Relaxed surfaces of Ca2F2SiBe (P63/mmc)

Miller indices refer to the conventional cell with roughly a = 3.9 Å, c = 14.7 Å. A slab's termination, or an adsorbate's site, needn't be the most stable one. Unless it was free, the lattice is the bulk crystal's, which may come from another functional.

A (0001) slab (2 Be, 4 Ca, 4 F and 2 Si atoms), relaxed in r2SCAN:
12
Lattice="3.8965 0 0 -1.9482 3.3744 0 0 0 28.3721" pbc="T T F"
F 0 2.25 7.525
Ca 1.948 1.125 8.342
Si 0 0 10.467
Be 0 2.25 10.454
Ca 1.948 1.125 12.598
F 0 2.25 13.418
F 1.948 1.125 14.954
Ca 0 2.25 15.775
Si 0 0 17.906
Be 1.948 1.125 17.918
Ca 0 2.25 20.03
F 1.948 1.125 20.847
